Relaxed structures: P63/mmc MnAs(10-10) on Fm-3m Cu(100)

3 cells of MnAs(10-10) on 10 of Cu(100), with [0001] along [01-3]; the film is strained by +0.7% and −0.7% in the plane and +0.0% along its normal. The learned potential PET-MAD placed the film on the substrate, for up to three pairs of terminations. DFT then relaxed up to 6 Å on each side of the interface, with the rest of the substrate held and the rest of the film rigid, and the same atoms of each slab alone.

The interface (24 As, 70 Cu and 24 Mn atoms), relaxed in r2SCAN+rVV10:
118
Lattice="2.5239 5.0479 0 -10.0957 5.0479 0 0 0 38.4" pbc="T T F"
Cu -2.524 2.523 7.183
Cu 0 2.523 7.183
Cu -7.572 5.047 7.183
Cu -5.048 5.047 7.183
Cu -2.524 5.047 7.183
Cu 0 5.047 7.183
Cu 2.524 5.047 7.183
Cu -7.572 7.571 7.183
Cu -5.048 7.571 7.183
Cu -2.524 7.571 7.183
Cu -1.263 1.261 8.901
Cu -6.311 3.784 8.901
Cu -3.787 3.784 8.901
Cu -1.263 3.784 8.901
Cu 1.261 3.785 8.901
Cu -8.834 6.308 8.901
Cu -6.31 6.308 8.901
Cu -3.787 6.308 8.901
Cu -1.263 6.308 8.901
Cu -6.31 8.832 8.901
Cu 0.001 0.001 10.679
Cu -5.047 2.525 10.679
Cu -2.523 2.525 10.679
Cu 0.001 2.525 10.679
Cu -7.571 5.049 10.679
Cu -5.047 5.049 10.679
Cu -2.523 5.049 10.679
Cu 0.001 5.049 10.679
Cu -7.571 7.573 10.679
Cu -5.047 7.573 10.679
Cu -1.262 1.262 12.433
Cu -6.31 3.786 12.433
Cu -3.786 3.786 12.433
Cu -1.262 3.786 12.433
Cu 1.262 3.786 12.433
Cu -8.834 6.31 12.433
Cu -6.31 6.31 12.433
Cu -3.786 6.31 12.433
Cu -1.262 6.31 12.433
Cu -6.31 8.834 12.433
Cu -5.035 2.525 14.238
Cu -0.026 2.529 14.226
Cu -7.566 5.04 14.188
Cu -5.028 5.045 14.226
Cu -0.018 5.048 14.239
Cu 2.5 5.049 14.191
Cu -7.585 7.581 14.188
Cu -5.03 7.572 14.19
Cu -2.533 2.52 14.251
Cu -2.52 5.052 14.25
Cu -8.841 6.281 15.914
Cu -6.315 6.342 15.911
Cu -6.316 8.834 15.937
Cu -1.275 1.203 16.035
Cu -6.323 3.79 16.002
Cu -3.786 3.807 16.047
Cu -1.271 3.766 16.048
Cu 1.265 3.782 16.006
Cu -3.781 6.37 16.034
Cu -1.268 6.309 16.088
Cu 0.194 2.378 17.697
Cu -7.754 5.018 17.697
Cu -5.254 5.197 17.688
Cu -7.4 7.602 17.7
Cu -2.474 2.414 17.82
Cu -2.591 5.158 17.826
Cu 2.363 4.953 17.927
Cu -4.902 7.669 17.922
Cu -4.943 2.634 17.966
Cu -0.119 4.941 17.967
As -0.951 3.072 19.564
As -4.136 4.519 19.57
As -7.603 6.312 19.624
Mn 1.475 3.48 20.232
Mn -6.565 4.104 20.228
Mn 0.151 0.904 20.43
Mn -5.254 6.685 20.424
Mn -3.173 2.493 20.551
Mn -1.918 5.091 20.559
As -6.333 8.842 21.41
As 0.404 5.471 21.481
As -2.976 7.162 21.478
As 0.841 2.17 22.547
As -5.936 5.418 22.544
As -2.549 3.791 22.659
Mn -1.462 1.686 23.634
Mn -8.253 5.068 23.6
Mn -3.634 5.901 23.633
Mn -6.938 7.567 23.6
Mn -4.871 3.364 23.654
Mn -0.227 4.223 23.655
As 2.079 4.635 24.707
As -1.286 6.317 24.707
As -4.651 8 24.707
As -0.866 2.952 25.785
As -4.231 4.635 25.785
As -7.596 6.317 25.785
Mn 0.186 0.849 26.864
Mn -3.179 2.531 26.864
Mn 1.448 3.373 26.864
Mn -6.544 4.214 26.864
Mn -1.917 5.055 26.864
Mn -5.282 6.738 26.864
As 0.396 5.476 27.943
As -2.969 7.158 27.943
As -6.334 8.841 27.943
As 0.817 2.111 29.021
As -2.548 3.793 29.021
As -5.913 5.476 29.021
Mn -1.496 1.69 30.1
Mn -4.862 3.373 30.1
Mn -0.235 4.214 30.1
Mn -8.227 5.055 30.1
Mn -3.6 5.896 30.1
Mn -6.965 7.579 30.1
As 2.079 4.635 31.179
As -1.286 6.317 31.179
As -4.652 8 31.179

The strained slab of P63/mmc MnAs(10-10) alone (24 As and 24 Mn atoms), relaxed in r2SCAN+rVV10:
48
Lattice="2.5239 5.0479 0 -10.0957 5.0479 0 0 0 25.6" pbc="T T F"
As -0.869 2.95 6.9
As -4.234 4.633 6.9
As -7.599 6.315 6.9
Mn 0.208 0.897 7.995
Mn -3.157 2.58 7.995
Mn 1.419 3.32 7.994
Mn -6.522 4.263 7.995
Mn -1.946 5.003 7.994
Mn -5.311 6.685 7.995
As 0.393 5.474 8.941
As -2.972 7.157 8.941
As -6.337 8.839 8.941
As 0.814 2.109 10.175
As -2.551 3.791 10.175
As -5.917 5.474 10.175
Mn -1.504 1.681 11.176
Mn -4.869 3.363 11.176
Mn -0.234 4.22 11.176
Mn -8.234 5.046 11.176
Mn -3.599 5.902 11.176
Mn -6.965 7.585 11.176
As 2.076 4.633 12.261
As -1.29 6.315 12.261
As -4.655 7.998 12.261
As -0.869 2.95 13.339
As -4.234 4.633 13.339
As -7.599 6.315 13.339
Mn 0.183 0.847 14.418
Mn -3.183 2.529 14.418
Mn 1.445 3.371 14.418
Mn -6.548 4.212 14.418
Mn -1.921 5.053 14.418
Mn -5.286 6.736 14.418
As 0.393 5.474 15.497
As -2.972 7.157 15.497
As -6.337 8.839 15.497
As 0.814 2.109 16.575
As -2.552 3.791 16.575
As -5.917 5.474 16.575
Mn -1.5 1.688 17.654
Mn -4.865 3.371 17.654
Mn -0.238 4.212 17.654
Mn -8.23 5.053 17.654
Mn -3.603 5.895 17.654
Mn -6.968 7.577 17.654
As 2.076 4.633 18.733
As -1.29 6.315 18.733
As -4.655 7.998 18.733
